Relaxed structures: I-42m Cu2ZnGeS4(001) on Cmcm La3TaO7(100)

2 cells of Cu2ZnGeS4(001) on 1 of La3TaO7(100), with [110] along [010]; the film is strained by +4.1% and +1.2% in the plane and −3.4% along its normal. The learned potential PET-MAD placed the film on the substrate, for up to three pairs of terminations. DFT then relaxed up to 6 Å on each side of the interface, with the rest of the substrate held and the rest of the film rigid, and the same atoms of each slab alone.

The interface (20 Cu, 10 Ge, 24 La, 56 O, 40 S, 8 Ta and 10 Zn atoms), relaxed in r2SCAN+rVV10:
168
Lattice="7.5291 0 0 0 7.7489 0 0 0 60.48" pbc="T T F"
La 6.269 1.939 6.871
La 1.255 5.812 6.867
O 4.249 1.937 7.468
O 3.27 5.81 7.471
O 1.351 0.164 7.766
O 1.344 3.712 7.762
O 6.177 4.042 7.766
O 6.182 7.585 7.759
La 3.759 3.874 8.848
La 3.766 7.748 8.845
Ta 0.001 0.001 9.22
O 7.055 1.938 9.205
Ta 7.528 3.874 9.221
O 0.473 5.813 9.198
O 3.924 1.936 10.409
O 3.607 5.812 10.41
O 1.399 0.277 10.547
O 1.405 3.6 10.542
O 6.13 4.15 10.547
O 6.126 7.472 10.541
La 5.926 1.936 11.629
La 1.604 5.811 11.631
La 2.258 1.937 12.118
La 5.271 5.812 12.118
O 0.193 1.937 13.201
O 7.337 5.812 13.201
O 5.162 0.267 13.26
O 5.162 3.608 13.26
O 2.367 4.141 13.26
O 2.367 7.482 13.26
La 0 0 14.652
Ta 3.765 0 14.652
O 3.276 1.937 14.652
La 0 3.875 14.652
Ta 3.765 3.875 14.652
O 4.253 5.812 14.652
O 5.162 0.267 16.043
O 5.162 3.608 16.043
O 2.367 4.141 16.043
O 2.367 7.482 16.043
O 0.193 1.937 16.102
O 7.337 5.812 16.102
La 2.258 1.937 17.185
La 5.271 5.812 17.185
La 6.022 1.937 17.703
La 1.507 5.812 17.703
O 1.397 0.267 18.845
O 3.957 1.937 18.787
O 1.397 3.608 18.845
O 6.132 4.141 18.845
O 3.572 5.812 18.787
O 6.132 7.482 18.845
Ta 0 0 20.237
La 3.765 0 20.237
O 7.041 1.937 20.237
Ta 0 3.875 20.237
La 3.765 3.875 20.237
O 0.488 5.812 20.237
O 1.397 0.267 21.628
O 1.397 3.608 21.628
O 6.132 4.141 21.628
O 6.132 7.482 21.628
O 3.957 1.937 21.687
O 3.572 5.812 21.687
La 6.022 1.937 22.77
La 1.507 5.812 22.77
La 5.342 5.812 23.248
La 2.238 1.946 23.279
O 4.895 0.324 24.154
O 4.883 3.551 24.162
O 0.154 1.918 24.531
O 2.2 4.136 24.455
O 7.322 5.801 24.521
O 2.222 7.491 24.487
O 4.183 5.827 25.64
Ta 3.773 0.03 25.695
Ta 3.741 3.88 25.69
O 3.26 1.943 25.802
La 0.128 3.857 26.024
La 0.224 7.695 25.991
O 5.332 0.18 26.927
O 5.248 3.755 26.948
O 2.444 4.051 27.188
O 2.566 7.569 27.262
O 0.335 1.897 27.568
O 7.28 5.801 27.575
La 5.082 5.811 28.043
La 2.466 1.973 28.248
Cu 6.259 1.285 28.476
Cu 0.966 5.818 29.056
S 5.362 0.231 30.228
S 5.04 3.83 30.32
S 1.454 4.009 30.326
S 1.431 7.703 30.316
Zn 3.371 0.126 31.642
Ge 7.138 0.101 31.627
Zn 7.011 3.943 31.607
Ge 3.279 4.019 31.658
S 7.106 1.954 32.936
S 3.312 2.128 32.943
S 7.076 5.973 32.912
S 3.347 5.88 32.951
Cu 1.446 2.037 34.232
Cu 5.212 2.034 34.204
Cu 1.434 5.909 34.2
Cu 5.227 5.912 34.234
S 1.513 0.098 35.431
S 5.151 0.101 35.435
S 1.386 3.976 35.435
S 5.278 3.972 35.431
Ge 3.33 0.103 36.764
Zn 7.098 0.102 36.76
Zn 3.333 3.976 36.76
Ge 7.095 3.978 36.764
S 3.331 1.968 38.052
S 7.1 2.113 38.051
S 7.096 5.843 38.052
S 3.335 5.987 38.051
Cu 1.449 2.035 39.332
Cu 5.214 2.036 39.33
Cu 1.449 5.911 39.33
Cu 5.213 5.91 39.332
S 1.386 0.101 40.547
S 5.278 0.098 40.543
S 1.513 3.972 40.543
S 5.151 3.976 40.547
Zn 3.333 0.102 41.872
Ge 7.095 0.103 41.876
Ge 3.33 3.978 41.876
Zn 7.098 3.976 41.872
S 7.096 1.968 43.164
S 3.335 2.113 43.164
S 3.331 5.843 43.164
S 7.1 5.987 43.164
Cu 1.449 2.036 44.442
Cu 5.213 2.035 44.444
Cu 1.449 5.91 44.444
Cu 5.214 5.911 44.442
S 1.513 0.098 45.655
S 5.151 0.101 45.659
S 1.386 3.976 45.659
S 5.278 3.972 45.655
Ge 3.33 0.103 46.988
Zn 7.098 0.102 46.984
Zn 3.333 3.976 46.984
Ge 7.095 3.978 46.988
S 3.331 1.968 48.276
S 7.1 2.113 48.276
S 7.096 5.843 48.276
S 3.335 5.987 48.276
Cu 1.45 2.035 49.576
Cu 5.213 2.038 49.553
Cu 1.448 5.912 49.553
Cu 5.215 5.909 49.576
S 1.392 0.089 50.768
S 5.268 0.112 50.764
S 1.504 3.986 50.764
S 5.156 3.964 50.768
Ge 7.092 0.099 52.108
Ge 3.328 3.974 52.108
Zn 3.333 0.098 52.154
Zn 7.097 3.973 52.154
S 7.295 1.927 53.436
S 3.129 2.146 53.435
S 3.53 5.802 53.436
S 6.893 6.02 53.435
Cu 5.212 2.035 53.666
Cu 1.447 5.91 53.666

The strained slab of I-42m Cu2ZnGeS4(001) alone (20 Cu, 10 Ge, 40 S and 10 Zn atoms), relaxed in r2SCAN+rVV10:
80
Lattice="7.5291 0 0 0 7.7489 0 0 0 38.4" pbc="T T F"
Cu 5.258 2.011 7.369
Cu 1.493 5.886 7.367
S 1.412 0.238 7.591
S 1.575 3.784 7.592
S 5.176 4.113 7.592
S 5.34 7.658 7.593
Zn 3.375 0.074 8.935
Zn 7.14 3.948 8.935
Ge 7.141 0.073 8.96
Ge 3.375 3.948 8.96
S 7.136 1.938 10.269
S 3.381 2.083 10.27
S 3.372 5.812 10.269
S 7.145 5.957 10.27
Cu 1.494 2.007 11.547
Cu 5.258 5.882 11.547
Cu 5.259 2.004 11.551
Cu 1.494 5.879 11.551
S 1.556 0.067 12.761
S 5.194 0.07 12.765
S 1.429 3.945 12.765
S 5.32 3.942 12.761
Ge 3.373 0.072 14.094
Zn 7.141 0.071 14.091
Zn 3.376 3.946 14.091
Ge 7.138 3.947 14.094
S 3.374 1.937 15.382
S 7.142 2.082 15.382
S 7.139 5.812 15.382
S 3.378 5.956 15.382
Cu 1.492 2.005 16.662
Cu 5.256 2.006 16.661
Cu 1.492 5.88 16.661
Cu 5.256 5.879 16.662
S 1.429 0.07 17.877
S 5.32 0.067 17.873
S 1.556 3.942 17.873
S 5.194 3.945 17.877
Zn 3.376 0.071 19.203
Ge 7.138 0.072 19.206
Ge 3.373 3.947 19.206
Zn 7.141 3.946 19.203
S 7.139 1.937 20.494
S 3.378 2.082 20.494
S 3.374 5.812 20.494
S 7.142 5.956 20.494
Cu 1.492 2.006 21.773
Cu 5.256 2.005 21.774
Cu 1.492 5.879 21.774
Cu 5.256 5.88 21.773
S 1.556 0.067 22.985
S 5.194 0.07 22.989
S 1.429 3.945 22.989
S 5.32 3.942 22.985
Ge 3.373 0.072 24.318
Zn 7.141 0.071 24.315
Zn 3.376 3.946 24.315
Ge 7.138 3.947 24.318
S 3.374 1.937 25.606
S 7.142 2.082 25.606
S 7.139 5.812 25.606
S 3.378 5.956 25.606
Cu 1.493 2.004 26.906
Cu 5.255 2.007 26.883
Cu 1.491 5.882 26.883
Cu 5.258 5.879 26.906
S 1.435 0.058 28.098
S 5.311 0.081 28.094
S 5.199 3.933 28.098
S 1.546 3.955 28.094
Ge 7.135 0.068 29.438
Ge 3.37 3.943 29.438
Zn 3.375 0.068 29.485
Zn 7.14 3.942 29.485
S 7.338 1.897 30.766
S 3.171 2.115 30.765
S 3.573 5.771 30.766
S 6.936 5.99 30.765
Cu 5.255 2.005 30.997
Cu 1.49 5.879 30.997
